Relaxed structures: amorphous SiO2/HfO2 with an oxide layer of 75% Th and 25% Zr

Each slab has the added oxide between SiO2 below and HfO2 above. Learned potentials melted, quenched and relaxed it. DFT then relaxed only its middle, for up to 12 steps.

A slab (Hf24O112Si24Th6Zr2), relaxed in r2SCAN:
168
Lattice="10.5 0 0 0 10.5 0 0 0 30" pbc="T T F"
O 2.996 5.014 5.319
O 5.366 3.873 5.72
O 5.246 6.572 5.659
Si 4.455 5.193 6.021
O 0.257 4.085 6.283
O 7.318 8.254 6.254
Si 1.819 4.564 6.386
O 7.016 1.911 6.458
O 10.146 8.079 6.608
Si 5.887 7.631 6.744
O 3.101 0.407 6.84
O 2.465 3.141 6.907
Si 5.922 2.995 6.979
O 1.563 6.036 7.05
O 4.772 8.794 6.997
Si 8.675 8.676 7.092
O 8.685 10.321 7.141
O 2.119 8.527 7.426
Si 8.118 1.306 7.492
Si 0.922 7.451 7.489
Si 3.167 1.871 7.588
O 9.255 2.443 7.603
Si 3.418 9.474 7.573
O 4.739 2.2 7.736
Si 10.026 3.853 7.736
O 4.248 5.209 7.679
O 6.521 4.073 8.07
O 9.201 5.213 8.137
O 6.17 6.789 8.117
O 8.483 7.932 8.517
Si 5.619 5.339 8.59
O 7.323 1.287 8.907
O 0.644 3.569 8.89
O 2.486 1.594 9.043
Si 9.276 6.598 9.036
O 0.328 7.123 8.982
O 3.622 9.763 9.175
Si 2.755 0.306 10.051
O 5.175 5.463 10.103
Si 7.399 0.608 10.398
O 6.29 9.89 10.41
Si 0.863 3.593 10.509
O 8.777 6.34 10.526
O 8.993 0.158 10.614
O 1.25 10.448 10.572
O 2.435 3.572 10.923
O 0.055 2.278 11.03
Si 10.415 0.672 11.201
O 4.595 7.97 11.22
O 0.209 4.841 11.317
O 3.73 0.114 11.403
Si 4.946 6.379 11.435
Si 5.09 9.507 11.462
O 6.998 1.564 11.63
Si 9.674 5.982 11.827
O 6.368 6.33 12.126
O 3.763 5.551 12.195
Si 3.306 3.979 12.263
O 10.406 7.334 12.351
O 4.516 2.958 12.536
O 0.071 0.455 12.811
O 5.606 9.891 12.944
O 8.674 5.442 12.978
O 2.215 8.276 13.208
Zr 5.848 1.612 13.308
Si 7.303 6.265 13.427
O 2.21 3.816 13.468
Si 0.821 7.555 13.684
O 7.714 7.774 13.836
Th 2.144 10.329 13.873
O 7.18 2.84 14.201
O 0.956 6.062 14.273
O 7.435 0.369 14.405
Th 9.211 1.683 14.444
O 4.164 0.921 14.597
O 6.541 5.455 14.563
Si 1.609 4.661 14.719
O 5.057 7.872 14.674
O 0.396 8.586 14.871
Hf 6.666 9.078 14.852
O 0.563 3.736 15.497
O 0.487 0.726 15.602
O 2.916 5.204 15.59
O 2.744 9.526 15.915
Th 7.212 4.139 16.137
Th 3.845 7.425 16.259
O 8.201 8.78 16.332
O 8.896 2.538 16.406
O 2.723 2.385 16.529
O 8.425 6.016 16.535
Zr 3.898 0.686 16.635
O 5.428 9.55 16.701
O 5.329 2.603 16.892
Hf 3.747 3.999 16.995
O 5.209 5.573 16.98
Si 8.311 7.439 17.198
Th 0.572 9.418 17.167
Th 0.551 2.467 17.581
O 1.823 7.433 17.919
O 2.154 0.385 17.992
O 2.06 4.462 18.177
O 9.903 0.53 18.345
O 7.087 7.549 18.328
O 9.626 7.56 18.262
O 9.912 4.322 18.519
O 7.065 0.676 18.609
O 7.034 4.119 18.56
O 4.541 7.653 18.573
O 4.556 0.665 18.652
Hf 0.642 5.937 18.799
Hf 5.87 9.474 18.807
O 4.52 4.087 18.896
Hf 5.815 5.866 19.017
Hf 5.89 2.332 19.053
O 2 2.354 19.849
Hf 2.986 0.559 20.023
Hf 8.661 0.634 20.005
Hf 8.552 4.089 20.075
Hf 3.142 7.718 20.11
O 2.019 9.315 20.135
Hf 2.999 4.033 20.189
Hf 8.528 7.727 20.166
O 7.285 9.303 20.218
O 2.022 5.933 20.262
O 7.379 5.925 20.297
O 7.342 2.423 20.391
O 9.789 2.386 20.495
O 9.913 6.003 20.49
O 4.567 9.392 20.486
O 4.498 2.335 20.598
O 4.567 5.966 20.58
O 9.746 9.363 20.568
O 3.397 0.657 22.204
O 8.649 0.657 22.193
O 3.399 4.136 22.202
O 8.649 4.134 22.194
O 3.411 7.645 22.199
O 8.662 7.646 22.189
O 0.679 0.648 22.399
O 5.926 0.647 22.398
O 0.679 4.141 22.4
O 5.928 4.141 22.398
O 0.689 7.644 22.39
O 5.938 7.645 22.387
Hf 4.81 2.395 22.69
Hf 10.062 2.393 22.683
Hf 4.823 5.894 22.68
Hf 10.075 5.892 22.676
Hf 4.822 9.395 22.682
Hf 10.075 9.394 22.674
Hf 2.152 0.645 23.79
Hf 7.405 0.646 23.782
Hf 2.154 4.14 23.789
Hf 7.405 4.141 23.782
Hf 2.16 7.643 23.783
Hf 7.412 7.644 23.774
O 8.707 5.893 24.145
O 8.707 9.397 24.143
O 1.005 2.393 24.212
O 3.448 2.396 24.171
O 6.257 2.395 24.211
O 8.699 2.395 24.162
O 1.015 5.897 24.207
O 3.457 5.893 24.153
O 6.267 5.899 24.203
O 1.015 9.391 24.206
O 3.456 9.396 24.154
O 6.268 9.392 24.204

A slab (Hf24O112Si24Th6Zr2), relaxed in r2SCAN:
168
Lattice="10.5 0 0 0 10.5 0 0 0 30" pbc="T T F"
O 10.183 8.895 5.352
O 0.717 1.18 5.576
O 9.416 6.224 5.624
O 10.373 3.712 5.701
O 7.665 4.291 5.973
Si 0.645 10.102 6.048
O 4.187 0.811 6.07
O 5.076 3.48 6.115
Si 9.2 7.764 6.118
O 7.568 8.087 6.172
O 2.205 9.547 6.203
O 2.51 2.918 6.252
Si 9.216 4.729 6.277
Si 0.905 2.618 6.378
O 4.89 8.663 6.525
Si 3.995 2.358 6.644
Si 6.223 4.49 6.721
O 5.842 6.102 6.683
Si 3.746 9.859 6.744
Si 6.169 7.696 6.981
O 10.27 10.38 7.381
O 9.73 7.758 7.653
O 9.373 4.705 7.907
O 0.59 2.769 7.998
O 6.368 3.982 8.249
O 4.166 2.169 8.265
Si 9.988 9.17 8.395
O 3.679 10.112 8.364
O 6.127 0.39 8.546
O 6.428 7.874 8.605
Si 10.389 3.931 8.92
Si 4.596 0.791 9.027
O 0.977 9.071 9.015
O 8.571 9.499 9.072
Si 7.5 0.159 9.441
O 8.381 1.509 9.44
O 1.018 5.006 9.5
Si 6.333 4.396 9.764
O 7.175 5.749 9.982
Si 6.551 7.242 10.122
O 9.659 3.473 10.247
O 4.8 4.526 10.234
O 4.193 0.825 10.611
Si 1.099 8.908 10.612
Si 8.493 2.495 10.71
O 7.025 3.28 10.736
O 5.082 7.029 10.825
Si 1.265 5.713 10.936
O 0.928 7.32 11.023
O 7.039 10.482 10.978
O 7.542 8.006 11.147
O 2.607 9.272 11.126
Si 4.446 5.617 11.395
O 0.066 9.797 11.392
O 2.826 5.789 11.468
Si 3.085 0.274 11.706
O 0.378 4.986 12.037
O 1.864 1.208 12.115
Si 7.48 9.359 12.086
O 8.656 2.072 12.244
O 5.058 5.048 12.763
O 6.202 9.217 13.032
O 8.666 9.753 13.065
O 3.584 10.13 13.162
Th 10.444 0.572 13.323
Th 6.538 3.141 13.279
O 4.996 1.622 13.388
Th 2.304 7.885 13.457
Si 0.095 4.95 13.649
O 4.524 7.482 13.753
O 9 5.2 13.928
O 0.56 3.513 14.222
O 0.929 6.229 14.235
Si 5.625 8.535 14.346
O 1.069 9.363 14.287
Si 4.268 0.566 14.366
O 3.3 4.219 14.712
O 6.505 4.805 14.887
Zr 4.492 5.641 15.081
O 6.783 2.215 15.157
O 6.556 7.591 15.248
O 5.019 9.817 15.215
Hf 8.116 6.306 15.375
O 3.324 1.25 15.463
O 2.992 7.057 15.626
O 0.105 1.37 15.807
O 9.555 7.438 15.904
Th 1.936 3.038 15.978
Zr 6.813 3.553 16.596
Th 1.017 7.131 16.75
O 4.899 4.755 16.893
O 8.551 0.002 16.956
Si 9.456 1.324 16.959
O 1.131 4.899 16.968
O 8.042 5.204 17.005
O 8.56 2.646 17.081
O 2.443 8.768 18.303
Th 4.573 10.05 18.339
O 10.269 1.217 18.465
O 6.47 8.796 18.466
O 2.75 0.886 18.641
O 6.379 0.906 18.602
O 2.866 3.554 18.566
O 6.44 3.598 18.646
O 2.884 6.149 18.704
O 10.209 6.391 18.676
O 9.943 9.065 18.739
Hf 8.025 10.014 18.84
Hf 4.622 4.875 18.948
O 6.365 6.083 18.916
O 9.936 3.867 18.954
Hf 1.217 4.797 19.116
Hf 8.181 4.874 19.099
Hf 1.12 10.117 19.127
O 4.531 8.633 20.107
Hf 2.955 2.215 20.213
Hf 6.376 2.176 20.208
Hf 2.854 7.474 20.233
Hf 6.324 7.547 20.206
Hf 9.904 2.325 20.27
Hf 9.904 7.593 20.268
O 4.66 3.395 20.381
O 8.093 8.599 20.406
O 8.238 0.827 20.512
O 8.085 3.356 20.51
O 4.638 0.859 20.604
O 1.241 3.332 20.555
O 1.192 8.675 20.576
O 1.102 0.849 20.716
O 1.193 6.104 20.727
O 4.562 6.14 20.693
O 8.3 6.115 20.672
O 2.909 1.997 22.347
O 6.409 1.994 22.348
O 9.915 1.999 22.349
O 2.908 7.246 22.346
O 6.412 7.243 22.343
O 9.92 7.249 22.346
O 2.906 4.719 22.544
O 6.408 4.716 22.54
O 9.909 4.719 22.54
O 2.91 9.969 22.547
O 6.409 9.967 22.541
O 9.911 9.969 22.546
Hf 1.16 0.584 22.833
Hf 4.659 0.583 22.832
Hf 8.159 0.581 22.833
Hf 1.158 5.836 22.83
Hf 4.657 5.831 22.826
Hf 8.158 5.831 22.828
Hf 2.905 3.246 23.933
Hf 6.406 3.245 23.932
Hf 9.909 3.248 23.933
Hf 2.91 8.495 23.932
Hf 6.409 8.493 23.93
Hf 9.912 8.497 23.934
O 4.657 1.95 24.305
O 8.155 1.95 24.304
O 1.159 1.955 24.305
O 1.159 7.203 24.306
O 4.66 7.198 24.299
O 8.16 7.2 24.299
O 1.155 4.397 24.359
O 4.657 4.391 24.354
O 8.157 4.392 24.355
O 1.161 9.645 24.363
O 4.661 9.64 24.357
O 8.157 9.641 24.358

A slab (Hf24O112Si24Th6Zr2), relaxed in r2SCAN:
168
Lattice="10.5 0 0 0 10.5 0 0 0 30" pbc="T T F"
O 1.71 0.561 5.437
O 2.025 3.406 5.564
O 2.77 6.049 5.827
O 9.518 6.581 5.817
O 8.828 3.955 5.875
O 4.935 7.755 5.94
O 2.35 8.626 5.945
O 10.242 9.147 5.911
Si 1.447 2 6.158
O 10.325 1.927 6.281
Si 1.227 9.735 6.28
O 7.623 1.511 6.385
Si 3.375 7.465 6.395
Si 2.111 4.739 6.541
O 7.717 8.217 6.491
Si 9.323 7.994 6.599
Si 8.882 2.516 6.652
Si 9.522 5.212 6.659
Si 6.15 8.318 6.911
O 0.576 4.932 7.039
O 5.924 9.937 7.004
Si 6.875 0.625 7.552
O 2.175 1.933 7.615
O 3.033 4.495 7.836
O 1.116 10.161 7.87
O 8.635 5.38 8.027
O 3.365 7.484 8.02
O 9.944 7.774 8.105
O 8.842 2.826 8.25
O 5.944 7.46 8.291
O 8.086 10.448 8.397
O 5.98 1.523 8.544
Si 1.67 0.915 8.767
Si 8.258 4.146 9.002
Si 4.543 7.228 9.11
O 6.67 3.954 9.225
O 0.148 1.202 9.402
Si 3.485 4.449 9.372
Si 9.25 0.337 9.57
O 4.275 3.097 9.641
Si 5.801 2.666 9.656
O 4.427 5.733 9.671
Si 9.637 7.836 9.711
O 2.743 0.756 9.931
O 9.617 9.382 10.146
O 8.286 7.113 10.256
O 4.506 8.351 10.253
O 2.36 4.4 10.539
O 8.746 4.548 10.478
O 0.366 7.192 10.558
O 8.556 1.103 10.829
O 6.479 10.002 11.035
O 6.199 2.11 11.116
O 1.826 9.255 11.185
Si 8.104 5.845 11.279
Si 2.568 0.168 11.454
Si 5.157 9.17 11.46
Si 7.145 0.881 11.62
O 2.673 6.762 11.592
Si 1.419 7.785 11.624
Si 2.45 5.189 11.938
O 6.649 5.716 11.935
O 4.074 10.304 12.006
O 1.656 1.07 12.401
O 9.127 6.004 12.527
O 1.05 4.922 12.721
O 5.517 8.284 12.761
O 9.532 3.3 12.9
O 3.536 4.912 13.121
O 7.369 0.799 13.204
Si 9.945 4.819 13.218
O 1.004 7.794 13.198
Th 10.319 1.399 13.669
Th 5.486 6.066 13.847
Si 1.311 8.688 14.542
O 0.233 9.873 14.554
Th 5.643 9.976 14.565
O 2.859 9.233 14.715
O 4.784 1.548 14.824
O 10.121 5.117 14.782
O 6.464 4.597 15.031
Th 1.803 5.123 15.124
O 1.511 2.56 15.176
O 5.251 7.941 15.445
O 9.185 2.219 15.634
O 1.466 7.542 15.735
O 7.082 0.342 16.013
Th 6.686 2.545 15.973
O 3.739 5.987 15.98
Zr 3.285 1.475 16.268
Zr 3.415 8.076 16.411
O 4.32 10.202 16.681
O 1.34 0.8 16.944
Hf 0.127 2.478 16.871
O 4.487 2.986 16.86
O 1.032 4.38 16.968
O 6.823 3.648 18.161
Th 4.652 4.913 18.203
O 2.898 8.959 18.308
O 2.722 6.382 18.435
O 6.451 1.04 18.529
O 9.848 1.165 18.467
O 9.829 3.686 18.509
O 6.587 6.247 18.532
O 6.464 9.016 18.506
O 9.918 9.148 18.512
O 3.136 1.098 18.583
O 2.773 3.786 18.671
O 9.881 6.245 18.668
Hf 4.771 10.249 18.807
Hf 1.154 10.277 18.757
Hf 8.143 10.173 18.868
Hf 1.115 4.973 18.958
Hf 8.207 5.021 18.979
Hf 2.992 2.418 20.11
Hf 6.463 2.378 20.059
Hf 9.879 2.381 20.142
O 4.805 3.488 20.057
Hf 2.925 7.601 20.062
Hf 6.386 7.586 20.053
Hf 9.957 7.699 20.068
O 1.226 8.776 20.235
O 4.629 8.784 20.226
O 8.173 8.763 20.308
O 1.171 0.982 20.425
O 1.077 3.51 20.411
O 8.145 3.551 20.415
O 4.652 6.269 20.435
O 8.194 0.945 20.5
O 4.755 0.986 20.548
O 1.198 6.272 20.569
O 8.144 6.256 20.587
O 2.926 2.131 22.204
O 6.427 2.138 22.209
O 9.92 2.135 22.198
O 2.935 7.379 22.199
O 6.442 7.386 22.203
O 9.925 7.381 22.194
O 2.932 4.852 22.4
O 6.431 4.858 22.406
O 9.93 4.852 22.395
O 2.933 10.104 22.391
O 6.431 10.108 22.398
O 9.928 10.107 22.388
Hf 1.179 0.719 22.677
Hf 4.682 0.722 22.689
Hf 8.179 0.726 22.683
Hf 1.181 5.965 22.681
Hf 4.682 5.97 22.688
Hf 8.184 5.974 22.685
Hf 2.927 3.381 23.791
Hf 6.428 3.388 23.796
Hf 9.927 3.382 23.787
Hf 2.933 8.633 23.782
Hf 6.436 8.636 23.788
Hf 9.931 8.635 23.778
O 1.181 7.338 24.147
O 1.172 2.085 24.152
O 4.674 2.088 24.165
O 8.18 2.093 24.161
O 1.178 4.529 24.215
O 4.675 4.531 24.22
O 8.181 4.536 24.216
O 4.686 7.339 24.158
O 8.191 7.342 24.16
O 1.182 9.779 24.202
O 4.681 9.779 24.212
O 8.184 9.786 24.209

A slab (Hf24O112Si24Th6Zr2), relaxed in r2SCAN:
168
Lattice="10.5 0 0 0 10.5 0 0 0 30" pbc="T T F"
O 8.546 9.016 5.379
O 9.991 1.163 5.576
O 8.214 6.169 5.609
O 1.482 3.083 6.005
O 9.409 3.753 6.022
Si 7.879 7.685 6.143
Si 9.007 10.452 6.131
O 6.736 4.058 6.205
O 7.59 0.715 6.348
O 2.165 5.665 6.288
O 6.249 7.796 6.298
Si 10.462 2.546 6.365
Si 8.198 4.75 6.452
O 4.088 3.887 6.625
O 3.49 7.952 6.592
Si 2.477 4.132 6.773
O 5.176 10.099 6.814
Si 4.969 8.501 7.036
Si 2.273 7.023 7.186
O 0.841 7.789 7.236
Si 5.566 3.624 7.253
Si 6.334 0.602 7.366
O 9.816 9.944 7.456
O 5.664 2.043 7.566
O 8.616 7.689 7.58
O 10.492 2.224 7.948
Si 10.016 8.405 7.957
O 8.33 4.993 8.069
O 2.137 4.033 8.358
O 4.992 8.235 8.625
O 6.987 0.029 8.731
O 5.89 4.426 8.652
O 2.608 6.528 8.711
O 1.335 0.078 8.99
Si 0.369 1.42 9.254
Si 7.31 4.896 9.333
Si 2.408 5.152 9.544
Si 6.218 9.102 9.472
O 10.056 8.352 9.587
O 7.463 8.127 9.723
O 9.535 1.214 10.139
Si 2.165 0.478 10.343
O 1.52 2.005 10.303
O 8.35 4.196 10.358
O 3.775 4.92 10.392
O 3.728 0.285 10.466
O 1.114 5.275 10.477
O 6.432 5.798 10.466
Si 8.793 8.365 10.611
O 5.694 9.337 10.986
Si 5.202 4.925 11.144
O 5.729 3.404 11.369
O 8.519 9.733 11.448
Si 8.93 0.799 11.582
O 1.502 10.169 11.552
Th 9.86 5.007 11.745
O 8.892 7.194 11.71
Si 4.592 10.248 11.773
O 7.736 1.769 12
O 5.31 1.018 12.414
Si 6.258 2.313 12.45
O 5.078 5.645 12.621
O 10.007 0.822 12.789
O 0.501 3.608 12.842
Si 1.025 0.271 12.948
O 3.888 9.438 12.945
O 3.142 3.944 13.12
O 1.978 1.493 13.398
Si 1.822 3.134 13.613
Th 7.184 7.321 13.621
Si 3.856 5.301 13.721
O 8.61 5.485 13.837
O 2.892 6.574 13.828
O 6.212 2.875 13.938
O 1.001 9.568 14.017
O 5.395 7.562 14.735
O 8.74 8.353 14.766
Th 3.248 8.507 14.932
O 4.597 4.908 15.122
O 1.694 3.34 15.181
Si 8.683 5.222 15.465
Zr 10.083 9.835 15.55
Hf 5.364 3.016 15.746
O 10 1.273 15.76
O 8.502 3.701 15.796
O 7.426 6.24 15.97
O 3.785 1.918 16.139
O 9.886 6.013 16.224
Hf 1.813 1.864 16.487
O 1.56 10.337 16.522
O 2.915 6.787 16.567
O 6.692 1.898 16.765
O 4.713 8.905 16.805
O 8.178 9.731 16.816
Hf 8.585 7.724 17.039
Zr 8.863 2.231 17.145
Th 5.074 6.422 17.072
O 10.498 8.59 17.075
O 0.454 3.159 17.418
O 5.564 4.204 17.415
Th 1.088 6.044 17.863
Th 6.123 10.136 17.995
O 8.241 3.801 18.509
O 7.067 7.958 18.453
O 2.505 4.315 18.608
Hf 0.95 9.841 18.622
O 2.228 1.141 18.679
O 10.215 1.123 18.664
O 7.705 1.213 18.785
O 9.466 7.027 18.76
O 1.901 8.065 18.807
Hf 6.357 2.982 18.93
O 5.01 1.49 19.096
O 4.312 6.536 19.266
Hf 0.965 2.877 19.355
O 0.159 4.786 19.622
O 4.559 9.568 19.813
O 9.887 9.478 19.93
O 5.348 4.13 20.122
Hf 3.304 8.01 20.233
Hf 8.394 7.993 20.193
Hf 3.537 0.842 20.255
Hf 8.905 0.862 20.321
Hf 3.543 4.719 20.268
Hf 8.851 4.385 20.354
O 10.039 2.6 20.725
O 2.138 9.839 20.683
O 7.508 2.747 20.797
O 2.548 2.759 20.753
O 7.796 6.149 20.794
O 7.484 9.77 20.753
O 2.32 6.275 20.851
O 3.484 0.982 22.424
O 8.736 0.984 22.433
O 3.483 4.486 22.426
O 8.733 4.487 22.433
O 3.485 7.984 22.424
O 8.736 7.983 22.431
O 0.956 0.989 22.624
O 6.208 0.991 22.623
O 0.955 4.488 22.621
O 6.207 4.49 22.624
O 0.957 7.988 22.623
O 6.209 7.99 22.626
Hf 2.07 2.74 22.908
Hf 7.322 2.74 22.916
Hf 2.071 6.238 22.909
Hf 7.323 6.239 22.918
Hf 2.072 9.738 22.909
Hf 7.324 9.739 22.917
Hf 4.735 0.988 24.009
Hf 9.988 0.988 24.016
Hf 4.736 4.488 24.01
Hf 9.988 4.488 24.015
Hf 4.736 7.988 24.011
Hf 9.988 7.988 24.015
O 0.634 2.739 24.437
O 3.441 2.737 24.379
O 5.882 2.739 24.437
O 8.692 2.74 24.389
O 0.635 6.237 24.436
O 3.443 6.24 24.381
O 5.882 6.238 24.438
O 8.693 6.24 24.391
O 0.634 9.739 24.436
O 3.442 9.736 24.382
O 5.882 9.741 24.437
O 8.694 9.736 24.39

A slab (Hf24O112Si24Th6Zr2), relaxed in r2SCAN:
168
Lattice="10.5 0 0 0 10.5 0 0 0 30" pbc="T T F"
O 1.194 2.421 5.338
O 9.444 0.815 5.698
O 1.853 4.984 5.721
O 3.773 2.955 5.763
O 1.628 7.661 5.816
O 3.962 6.274 6.042
O 5.391 8.342 5.972
O 7.312 9.922 5.997
O 5.031 0.62 6.112
Si 2.246 3.444 6.056
O 1.341 10.381 6.117
Si 0.433 1.247 6.16
O 9.752 8.802 6.287
Si 2.404 6.354 6.411
O 6.418 5.698 6.543
Si 8.786 10.09 6.55
Si 0.856 8.887 6.554
Si 5.823 9.786 6.586
Si 4.861 2.137 6.67
O 6.269 3.005 6.682
Si 5.295 6.881 6.686
Si 6.443 4.4 7.535
O 0.125 1.775 7.663
O 2.088 3.343 7.655
O 2.34 6.485 8.04
O 4.353 1.982 8.222
O 1.108 8.76 8.152
O 5.719 9.681 8.214
O 8.699 10.322 8.165
O 5.27 7.155 8.288
O 5.158 4.375 8.531
Si 0.986 2.712 8.643
O 7.704 4.504 8.566
Si 1.553 7.498 9.053
Si 5.941 8.342 9.143
O 0.121 3.906 9.291
Si 4.677 3.056 9.382
O 7.55 8.372 9.5
Si 8.409 9.776 9.662
O 0.415 6.597 9.751
O 1.544 2.035 10
Si 7.85 4.41 10.217
O 2.522 8.005 10.238
O 5.731 2.275 10.293
Si 0.123 5.121 10.336
O 3.531 3.531 10.409
O 7.469 0.3 10.473
O 5.106 8.45 10.5
O 9.801 9.702 10.54
O 8.163 2.87 10.627
O 9.092 5.254 10.823
Si 7.058 1.747 11.037
O 6.54 4.938 11.028
Si 2.121 3.149 11.064
O 4.118 6.058 11.142
Si 3.826 7.668 11.125
O 1.256 4.511 11.352
Si 5.334 5.409 12.029
Si 10.348 10.002 12.046
O 1.456 10.237 12.422
O 2.181 2.335 12.471
O 10.044 1.054 12.631
O 6.843 1.706 12.623
O 3.71 8.18 12.654
O 5.827 6.667 12.93
O 9.786 8.784 12.942
O 4.953 4.159 13.01
Si 1.131 1.207 13.144
Si 4.802 7.633 13.752
Zr 6.693 3.243 14.018
O 2.064 4.934 14.217
Si 9.669 8.234 14.46
O 5.645 8.807 14.482
O 9.47 6.643 14.589
O 1.342 1.64 14.675
O 7.211 4.976 14.68
Th 3.168 3.277 14.758
O 5.288 2.297 15.044
O 4.026 6.897 14.967
O 8.074 2.118 15.093
Th 6.647 0.221 15.335
O 8.564 9.138 15.259
O 0.455 8.485 15.46
Th 1.25 6.106 15.878
Zr 8.289 5.738 16.147
O 10.133 4.543 16.152
O 4.989 10.239 16.628
Th 9.686 2.385 16.692
O 2.526 4.11 16.779
Th 4.734 8.04 16.816
O 6.761 6.996 17.038
O 8.111 0.272 17.141
O 0.386 0.393 17.15
Hf 9.73 9.255 17.067
O 2.527 7.397 17.172
O 7.977 4.058 17.33
O 9.276 7.168 17.422
Th 2.29 0.38 18.67
O 3.586 2.213 18.702
O 0.943 2.487 18.729
O 3.776 5.74 18.825
O 0.882 8.876 18.828
O 3.631 8.949 18.828
O 8.859 2.058 18.897
Hf 2.522 3.963 18.892
O 1.116 5.622 18.869
O 6.291 9.054 18.866
O 6.304 2.037 18.975
Hf 7.567 7.416 18.963
O 8.802 9.186 18.951
Hf 7.486 3.694 19.223
O 6.654 5.561 19.186
Hf 2.405 7.301 19.238
Hf 7.61 0.375 19.261
O 9.135 7.144 20.322
Hf 4.864 2.106 20.424
Hf 10.301 2.166 20.419
O 9.126 4.05 20.361
O 3.826 0.355 20.513
O 3.84 3.906 20.54
Hf 5.045 5.632 20.469
Hf 10.415 5.591 20.507
Hf 4.964 9.103 20.472
Hf 10.198 9.075 20.467
O 1.075 0.402 20.696
O 9.08 0.382 20.705
O 3.843 7.351 20.761
O 6.348 0.293 20.907
O 1.145 3.844 20.913
O 1.119 7.374 20.938
O 6.402 7.436 20.869
O 6.317 3.776 20.954
O 5.221 2.108 22.57
O 10.471 2.11 22.569
O 5.22 5.611 22.569
O 10.47 5.611 22.567
O 5.22 9.109 22.567
O 10.47 9.112 22.567
O 2.499 2.102 22.765
O 7.748 2.104 22.765
O 2.498 5.601 22.764
O 7.749 5.602 22.767
O 2.498 9.102 22.764
O 7.748 9.102 22.764
Hf 1.385 0.352 23.053
Hf 6.635 0.352 23.052
Hf 1.386 3.852 23.052
Hf 6.636 3.854 23.054
Hf 1.386 7.353 23.051
Hf 6.636 7.353 23.053
Hf 3.971 2.102 24.154
Hf 9.222 2.103 24.154
Hf 3.971 5.602 24.154
Hf 9.222 5.603 24.152
Hf 3.972 9.101 24.152
Hf 9.222 9.102 24.153
O 0.017 0.357 24.526
O 5.267 0.354 24.525
O 0.017 3.858 24.523
O 5.266 3.857 24.525
O 0.017 7.357 24.523
O 5.267 7.357 24.526
O 2.826 0.351 24.579
O 8.076 0.352 24.577
O 2.825 3.851 24.579
O 8.076 3.852 24.581
O 2.826 7.351 24.577
O 8.077 7.352 24.578
